Relaxed structures: amorphous Hf51Al23Sc18Zr8 oxynitride with 43% N

A learned potential made each cell by melting and quenching, and DFT then relaxed it at 0 K.

A cell of the glass, with its volume free (Al9Hf21N26O35Sc7Zr4), relaxed in r2SCAN+rVV10:
102
Lattice="10.7195 0 0 0 10.7195 0 0 0 10.7195" pbc="T T T"
N 0.792 7.272 0.008
O 9.637 2.2 0.102
Al 9.14 0.522 0.269
N 1.876 1.916 0.299
Zr 3.378 3.337 0.378
O 0.963 4.665 0.423
Hf 9.97 5.893 0.432
O 3.297 7.601 0.397
O 10.004 9.661 0.398
O 2.197 9.955 0.413
Sc 7.313 7.929 0.587
O 3.718 5.196 0.913
O 5.474 8.381 0.949
Hf 5.871 1.139 0.984
N 6.851 5.896 1.01
Hf 0.177 3.069 1.32
Hf 1.658 8.264 1.531
N 7.013 2.835 1.584
Hf 2.285 0.67 1.943
O 9.483 4.587 1.926
Hf 4.775 6.639 1.899
O 4.092 1.744 1.966
Al 9.721 9.366 2.143
O 10.267 7.427 2.182
N 9.159 0.71 2.329
O 8.063 8.755 2.302
Hf 7.341 4.691 2.522
N 6.318 0.295 2.837
Al 7.64 1.654 2.943
N 1.183 2.127 2.885
N 2.856 7.227 2.975
N 0.686 9.841 2.973
O 3.556 10.167 3.014
Al 6.843 9.33 3.431
N 5.588 5.331 3.457
O 5.633 7.991 3.451
Al 4.74 0.631 3.694
Al 9.952 6.54 3.69
Hf 10.456 1.019 3.842
O 0.562 5.429 4.044
O 8.315 5.857 4.041
O 2.964 4.373 4.164
Al 2.259 5.96 4.162
O 9.888 2.999 4.321
Hf 3.689 8.557 4.351
N 7.322 2.283 4.669
Sc 1.212 3.422 4.681
Al 0.606 9.189 4.753
O 4.178 1.824 4.86
Sc 4.792 3.808 4.889
Hf 6.522 6.608 4.898
N 10.263 7.713 5.072
N 7.392 9.13 5.194
O 4.853 10.161 5.179
N 9.881 10.434 5.504
N 2.235 9.431 5.553
Hf 8.572 3.675 5.685
Hf 7.826 0.655 5.834
O 2.196 6.764 5.756
O 4.641 7.438 5.798
N 1.48 1.576 5.917
O 6.432 4.756 5.885
Al 9.027 8.732 5.95
Hf 3.238 0.499 6.215
Zr 0.289 6.139 6.527
N 0.772 4.21 6.575
O 3.929 4.202 6.723
O 8.986 5.456 6.836
Sc 5.771 9.031 6.758
N 9.039 2.081 6.862
O 6.69 7.089 6.944
Hf 0.055 0.713 7.201
Hf 2.548 8.224 7.314
Sc 4.987 5.783 7.426
N 6.701 0.153 7.464
Hf 2.253 3.303 7.587
N 9.061 8.435 7.784
N 4.02 9.688 7.912
N 3.536 1.623 8.007
N 1.031 7.02 8.229
N 1.205 9.917 8.251
Zr 8.061 6.473 8.359
O 0.862 2.018 8.597
N 3.805 7.054 8.623
Zr 5.44 1.313 8.653
Sc 7.875 9.909 8.832
Sc 9.316 2.751 8.877
O 6.282 5.375 8.902
O 9.453 0.392 9.043
O 7.247 2.512 9.029
Hf 10.64 8.554 9.237
O 2.803 4.236 9.301
O 6.505 8.399 9.274
Hf 2.312 0.532 9.429
N 8.87 4.735 9.682
Hf 4.556 8.671 9.786
Hf 2.371 6.193 9.896
O 8.913 7.387 10.126
O 4.652 0.179 10.22
O 5.138 2.754 10.322
Hf 6.966 4.112 10.261
O 7.387 0.091 10.714

A cell of the glass, with its volume free (Al10Hf21N26O34Sc8Zr2), relaxed in r2SCAN+rVV10:
101
Lattice="10.7649 0 0 0 10.7649 0 0 0 10.7649" pbc="T T T"
N 0.887 7.945 0.124
Hf 4.436 10.521 0.139
Sc 7.541 8.399 0.223
O 5.832 1.233 0.304
Hf 9.84 0.83 0.36
O 0.669 2.26 0.356
O 6.107 3.709 0.451
Al 2.416 2.322 0.876
N 4.494 6.548 0.892
N 3.23 8.99 0.934
Hf 2.416 6.783 1.036
Hf 0.134 4.278 1.199
O 7.365 6.568 1.21
N 6.068 9.451 1.291
Al 10.682 8.796 1.371
O 3.191 0.888 1.505
O 0.338 10.538 1.598
Sc 5.916 5.232 1.689
O 8.263 1.028 1.76
Hf 6.677 2.235 1.883
N 8.956 8.681 2.003
O 10.541 6.009 2.153
O 1.942 3.359 2.254
Hf 4.922 8.166 2.301
Hf 8.793 6.703 2.592
Hf 2.142 10.226 2.563
O 10.049 3.307 2.849
O 2.499 6.046 2.941
N 7.176 3.923 2.974
O 0.754 8.533 2.955
Hf 7.438 10.074 2.963
O 4.584 4.116 3.125
O 6.15 0.964 3.424
Al 2.893 4.366 3.397
O 5.908 6.397 3.569
O 3.382 8.907 3.607
Hf 0.756 2.396 4.009
Al 10.014 9.027 4.049
N 6.134 8.887 4.059
N 1.488 0.497 4.204
Al 5.783 4.744 4.346
Sc 1.719 7.261 4.362
N 8.959 10.494 4.438
Hf 8.478 3.628 4.506
N 9.037 7.472 4.507
N 2.096 3.657 4.924
Al 6.01 1.141 5.182
Hf 7.088 7.244 5.215
O 0.497 6 5.319
O 0.522 8.787 5.407
Hf 4.401 8.987 5.413
N 10.194 2.753 5.546
N 7.437 5.118 5.453
O 4.519 1.842 5.713
N 7.441 2.208 5.704
O 3.092 7.401 5.729
Al 1.347 10.356 5.813
Al 3.48 3.224 6.046
N 4.772 4.588 5.997
Hf 9.138 0.89 6.055
O 5.661 10.493 6.334
Hf 10.169 7.262 6.458
O 3.008 10.168 6.452
Zr 0.584 4.308 6.593
N 5.523 7.714 6.584
Zr 6.428 3.669 7.009
N 0.122 0.222 7.074
Sc 3.964 6.225 7.085
N 8.275 8.003 7.118
O 2.286 5.13 7.414
O 2.838 2.318 7.527
Hf 4.264 0.78 7.684
O 8.098 10.733 7.686
N 9.956 5.655 7.762
Hf 6.539 9.02 7.768
O 0.463 8.18 8.138
N 5.603 2.265 8.426
N 0.526 3.22 8.435
Hf 1.18 1.264 8.525
N 7.447 4.487 8.499
Hf 7.983 6.426 8.55
Hf 9.657 9.59 8.603
Sc 9.324 3.745 9.004
O 5.534 10.335 9.027
O 4.534 5.07 9.08
O 3.358 7.541 9.063
Sc 2.374 4.177 9.151
N 2.963 0.137 9.278
N 6.382 7.576 9.316
Sc 7.051 1.018 9.408
Hf 1.99 9.022 9.518
Sc 0.085 6.472 9.635
N 0.233 10.569 9.717
Al 5.114 3.45 9.795
Al 4.793 6.741 9.844
O 9.132 7.648 9.766
O 8.746 2.054 9.907
O 8.393 10.181 10.199
O 3.462 2.971 10.407
O 9.635 4.907 10.564
N 1.581 5.26 10.722

A cell of the glass, with its volume free (Al9Hf21N26O35Sc7Zr4), relaxed in r2SCAN+rVV10:
102
Lattice="10.7755 0 0 0 10.7755 0 0 0 10.7755" pbc="T T T"
O 1.92 9.258 0.02
Al 9.69 2.651 0.095
N 5.094 2.078 0.223
Sc 1.562 5.055 0.265
N 8.314 6.802 0.319
N 6.209 4.954 0.39
O 0.488 6.835 0.506
Hf 3.888 8.264 0.683
O 2.413 1.223 0.813
Hf 5.802 0.087 0.913
Hf 6.876 3.075 0.926
Al 4.488 4.803 0.958
O 9.965 9.445 1.058
O 10.249 1.519 1.395
Al 3.824 2.053 1.601
O 8.87 3.741 1.605
Zr 6.699 7.135 1.609
Hf 9.711 5.832 1.693
O 5.629 8.941 1.742
Al 1.096 1.069 1.936
Sc 0.934 8.436 1.881
O 3.367 3.787 1.972
O 4.663 6.318 1.977
N 7.22 1.142 2.061
O 0.622 4.623 2.064
Zr 8.823 10.7 2.266
N 2.996 8.264 2.531
N 4.492 0.736 2.742
O 5.977 3.334 2.758
O 1.388 10.383 2.876
N 7.883 6.116 3.065
N 10.569 7.199 3.087
O 7.836 8.973 3.121
O 1.28 2.236 3.18
Sc 9.989 2.845 3.237
Al 6.033 1.567 3.546
Hf 1.963 4.165 3.564
Al 3.988 6.929 3.602
Hf 3.523 9.917 3.783
N 9.658 0.805 3.921
Zr 6.753 4.63 4.077
O 2.496 6.05 4.153
Hf 8.969 7.524 4.222
O 8.504 3.546 4.432
O 4.989 8.446 4.355
Al 6.629 9.234 4.49
N 5.063 5.78 4.838
Hf 0.565 10.546 4.785
N 6.841 0.239 4.919
N 0.35 4.087 4.906
O 5.652 2.634 5.048
O 2.94 3.203 5.055
N 1.933 8.982 5.152
Sc 1.219 7.002 5.423
O 9.817 9.337 5.366
N 3.936 0.003 5.733
N 7.411 8.073 5.711
Hf 8.735 0.654 5.853
Sc 4.448 4.006 6.048
Hf 9.432 4.574 5.978
N 9.841 6.593 5.982
O 7.122 4.872 6.149
N 0.496 1.175 6.301
Hf 5.556 1.032 6.364
Hf 1.423 3.093 6.441
Hf 5.867 6.935 6.352
Zr 2.993 9.265 6.886
N 8.038 2.09 7.083
Hf 9.028 8.297 7.151
N 2.346 7.196 7.318
O 4.891 8.466 7.382
Al 7.113 3.616 7.511
O 10.667 4.027 7.497
N 2.98 3.956 7.557
O 5.455 2.877 7.667
N 9.221 10.317 7.752
O 6.252 0.16 8.047
O 5.331 5.78 8.038
Hf 0.511 0.534 8.23
O 1.382 9.502 8.199
N 8.136 4.808 8.495
Hf 3.278 5.734 8.464
O 7.418 7.85 8.463
N 2.417 1.194 8.812
N 10.085 7.538 8.823
Hf 8.092 0.852 8.903
Hf 10.037 5.381 8.909
Sc 3.871 2.672 9.107
O 1.286 5.632 9.109
Hf 5.907 9.201 9.058
Hf 1.28 7.779 9.31
O 10.121 1.45 9.546
Hf 6.877 6.027 9.552
Al 2.751 0.049 10.237
O 8.027 2.434 10.205
O 3.451 4.411 10.269
O 3.007 6.88 10.279
Sc 8.941 8.628 10.298
N 4.389 9.984 10.273
O 5.639 7.544 10.387
N 7.39 10.137 10.37
O 10.505 4.188 10.475

A cell of the glass, with its volume free (Al10Hf20N26O34Sc8Zr3), relaxed in r2SCAN+rVV10:
101
Lattice="10.8169 0 0 0 10.8169 0 0 0 10.8169" pbc="T T T"
O 0.219 10.193 0.2
Al 7.208 9.303 0.303
O 2.211 1.826 0.744
N 9.786 4.935 0.779
N 8.209 10.808 0.79
N 0.839 7.036 0.903
O 5.262 0.91 1.027
O 3.657 6.744 0.984
O 3.001 9.759 1.082
N 7.635 2.647 1.19
Al 0.816 5.1 1.208
Hf 9.615 7.051 1.276
O 5.809 8.702 1.313
Hf 5.629 6.683 1.442
Hf 5.572 3.114 1.496
Hf 2.323 8.009 1.906
Sc 10.282 10.409 2.102
Hf 8.565 4.187 2.225
N 6.468 4.856 2.336
Sc 4.603 10.247 2.313
Al 2.166 2.327 2.489
O 1.519 4.13 2.506
Hf 7.518 0.956 2.583
N 9.454 8.637 2.557
O 3.82 3.383 2.71
O 7.081 7.187 2.831
O 0.983 9.269 3.056
O 0.807 1.255 3.17
N 9.613 6.115 3.207
O 6.389 10.266 3.337
O 3.37 0.985 3.403
O 6.152 2.168 3.457
O 1.938 6.77 3.57
O 4.503 6.556 3.685
Zr 7.831 8.85 3.737
O 3.53 9.123 3.68
N 9.021 0.378 3.813
N 9.501 3.36 3.856
Hf 2.932 4.93 3.888
Hf 10.742 7.663 4.097
Hf 6.377 5.784 4.236
Al 10.252 1.767 4.251
Sc 2.008 10.489 4.304
Hf 4.519 2.383 4.487
Al 9.622 5.017 4.674
O 4.984 4.375 4.921
N 2.316 3.323 5.15
Hf 3.431 7.732 5.166
O 6.647 7.771 5.238
N 9.269 8.694 5.369
N 7.944 5.28 5.581
O 1.613 8.507 5.564
N 10.674 6.16 5.775
O 10.747 1.146 5.903
O 2.981 5.849 5.856
Sc 8.783 10.796 6.033
O 2.522 0.013 6.248
N 4.532 1.941 6.465
Hf 8.494 7.153 6.514
O 6.784 10.48 6.513
Al 6.156 8.841 6.598
Hf 2.488 2.015 6.747
N 8.226 1.995 6.842
Hf 1.231 4.835 6.771
N 4.36 8.588 6.91
Sc 4.38 4.46 6.998
Hf 8.122 4.054 7.231
Sc 0.501 7.777 7.181
Hf 6.354 1.609 7.475
N 10.491 3.708 7.539
N 6.916 7.665 7.838
Hf 10.275 1.694 7.871
N 2.7 3.667 7.921
N 6.2 3.762 7.938
Hf 2.944 9.781 7.918
O 1.336 6.278 8.166
N 9.597 7.768 8.183
O 9.327 10.686 8.164
O 1.039 9.343 8.475
O 1.376 1.385 8.648
N 4.294 5.847 8.665
N 8.566 5.307 8.815
Hf 5.114 7.675 8.888
O 3.763 0.342 9.249
Al 8.053 7.014 9.225
Al 5.61 4.773 9.442
O 3.253 8.344 9.393
Hf 9.958 9.333 9.437
O 6.622 1.294 9.467
Zr 10.14 4.322 9.613
O 9.416 2.335 9.711
Sc 2.517 6.388 9.796
O 5.985 9.546 9.804
Zr 2.773 3.135 9.922
Al 5.301 0.309 10.163
O 6.316 6.335 10.314
N 1.462 4.565 10.386
Sc 1.993 0.092 10.605
Al 8.055 1.554 10.584
N 4.674 3.702 10.61
N 8.522 8.11 10.625

A cell of the glass, with its volume free (Al9Hf22N26O35Sc7Zr3), relaxed in r2SCAN+rVV10:
102
Lattice="10.7363 0 0 0 10.7363 0 0 0 10.7363" pbc="T T T"
Hf 2.201 1.562 0.112
O 1.291 10.402 0.118
N 7.987 10.034 0.182
O 6.513 4.041 0.27
O 4.584 5.575 0.278
Hf 5.287 2.444 0.646
N 9.621 5.164 0.656
O 0.253 7.904 0.658
Hf 2.894 6.294 0.853
O 5.327 9.553 1.211
N 7.47 7.098 1.263
N 3.693 1.389 1.536
Sc 0.055 3.625 1.454
Sc 5.974 5.401 1.771
Hf 8.261 0.462 1.923
O 1.261 1.994 1.908
N 2.045 4.616 1.996
Zr 1.278 9.072 1.981
N 10.166 10.13 2.128
N 6.431 1.519 2.163
O 4.796 3.769 2.418
Hf 8.948 6.014 2.383
Hf 6.471 8.381 2.425
O 4.87 6.947 2.54
O 2.261 7.281 2.515
O 9.428 2.101 2.567
Hf 4.682 0.177 2.777
O 3.107 9.558 2.906
Hf 2.889 2.893 3.052
O 10.403 7.301 3.126
N 7.53 4.546 3.162
N 10.401 4.688 3.443
N 7.681 9.805 3.354
Sc 0.295 0.961 3.457
Hf 1.462 5.656 3.633
Al 3.75 7.927 3.556
Hf 6.143 2.885 3.691
Hf 9.514 8.875 3.969
O 5.23 8.926 4.102
Zr 9.079 3.463 4.239
O 7.736 7.263 4.17
O 0.776 9.543 4.156
O 1.969 1.552 4.299
N 4.629 1.608 4.269
N 2.435 4.153 4.779
N 2.915 7.025 4.98
O 10.12 1.725 5.113
O 7.495 2.1 5.11
O 5.604 5.022 5.303
Al 7.221 5.864 5.347
Hf 6.862 8.999 5.465
Hf 1.585 8.485 5.739
Al 4.935 0.946 5.919
Al 8.745 0.952 5.927
N 8.764 9.837 5.853
N 8.486 4.593 6.002
Zr 3.698 5.312 6.018
Sc 2.001 2.396 6.081
N 10.6 7.445 6.149
O 5.847 10.296 6.447
O 3.368 0.878 6.769
Hf 10.419 5.286 6.782
N 7.059 7.319 6.764
O 0.796 10.085 6.797
Al 7.342 3.064 6.92
O 5.691 2.183 6.987
O 0.487 3.363 7.3
O 3.35 3.496 7.335
O 1.727 5.676 7.412
O 2.888 8.775 7.41
Hf 9.854 9 7.459
N 8.531 1.738 7.56
N 4.372 6.248 7.964
Al 8.154 6.606 8.207
Al 5.764 7.461 8.151
Hf 4.25 1.784 8.409
O 6.895 3.949 8.388
N 9.525 5.393 8.523
Hf 2.607 7.184 8.631
Hf 1.799 10.137 8.586
O 1.728 1.477 8.665
Hf 10.338 2.008 8.711
Sc 2.001 4.011 8.808
O 0.771 8.312 8.848
N 10.093 10.687 8.87
N 8.931 8.071 9.2
Hf 5.396 4.941 9.275
O 5.862 8.843 9.325
Hf 7.785 0.801 9.357
N 6.784 6.427 9.398
O 3.625 0.049 9.585
O 5.891 1.39 9.718
N 3.716 3.067 9.959
Sc 8.29 4.222 10.04
O 1.743 5.748 9.989
Sc 10.489 6.496 10.054
N 8.859 2.208 10.253
O 0.785 3.064 10.254
Al 7.351 8.074 10.294
N 3.185 8.058 10.428
Al 4.481 9.357 10.362
Hf 9.986 9.513 10.553

A cell of the glass, with its volume free (Al9Hf20N26O33Sc7Zr4), relaxed in r2SCAN+rVV10:
99
Lattice="10.6217 0 0 0 10.6217 0 0 0 10.6217" pbc="T T T"
O 1.887 10.059 0.005
N 8.147 4.214 0.07
Hf 5.277 1.398 0.245
Hf 1.457 1.522 0.214
O 5.294 3.598 0.234
Sc 3.825 9.238 0.156
O 1.298 3.527 0.323
N 8.169 7.323 0.265
O 0.648 7.936 0.591
Hf 7.038 8.888 0.89
N 3.343 1.777 0.983
O 10.461 5.47 1.089
Hf 9.014 0.941 1.497
O 7.164 1.985 1.456
Hf 3.765 3.875 1.526
N 5.42 10.373 1.594
N 2.445 5.547 1.722
Sc 9.67 7.243 1.69
Al 8.033 3.644 1.782
N 8.64 9.568 1.894
N 0.462 0.602 1.953
Hf 1.328 9.327 2.005
O 3.236 8.306 2.074
O 6.113 7.786 2.45
N 9.568 2.891 2.587
Sc 0.686 4.567 2.66
O 7.467 4.959 2.777
Al 6.229 1.08 2.892
Al 3.285 1.502 2.865
N 4.916 2.421 2.938
N 4.702 5.129 3.172
Al 6.228 6.164 3.176
N 0.059 8.41 3.241
Al 0.38 1.884 3.289
N 1.984 2.804 3.295
Hf 4.683 9.182 3.344
Hf 3.163 6.494 3.358
O 2.81 10.471 3.444
O 9.913 5.95 3.534
N 7.871 0.791 3.78
Zr 9.129 9.716 3.956
Al 5.415 3.678 4.197
O 5.446 0.128 4.277
O 1.793 5.45 4.395
O 10.503 0.775 4.662
Hf 8.608 4.967 4.74
O 2.152 8.115 4.757
O 6.837 6.101 4.86
N 4.648 7.772 4.88
Hf 0.288 7.104 4.991
Hf 8.724 2.054 5.194
N 7.048 3.308 5.207
Sc 2.36 3.466 5.23
N 7.633 9.023 5.293
Sc 1.574 10.151 5.28
N 10.18 3.574 5.442
Al 6.729 0.031 5.489
O 4.354 3.408 5.598
O 10.398 9.022 5.722
O 2.193 1.42 6.054
Hf 6.452 7.589 6.082
N 9.296 6.227 6.206
Hf 3.121 7.644 6.517
N 8.025 0.829 6.732
O 1.346 6.618 6.738
N 5.407 0.445 6.901
Zr 5.905 2.489 6.899
O 1.806 3.864 7.228
Hf 0.005 4.953 7.197
Hf 9.042 9.412 7.159
N 2.365 9.544 7.199
O 3.943 5.783 7.303
Sc 0.568 1.949 7.351
O 4.925 8.111 7.554
Hf 3.426 0.751 7.71
N 7.475 8.277 7.919
O 10.234 0.22 8.074
O 4.187 2.753 8.067
Al 3.298 4.275 8.059
N 9.774 3.16 8.199
Hf 6.026 9.732 8.516
O 10.066 8.286 8.555
Sc 8.585 1.544 8.745
O 1.841 1.447 8.839
O 6.757 2.634 8.764
O 6.405 5.629 8.928
Hf 1.239 9.062 8.938
N 10.52 5.666 9.138
Hf 4.591 6.664 9.061
Zr 8.546 6.779 9.077
N 4.421 0.103 9.466
N 2.755 7.715 9.453
O 3.328 5.055 9.681
Al 6.632 4.102 9.791
O 7.267 10.568 9.944
O 5.477 8.251 10.114
Hf 10.022 3.916 10.164
O 9.83 1.651 10.424
Zr 1.551 6.12 10.511
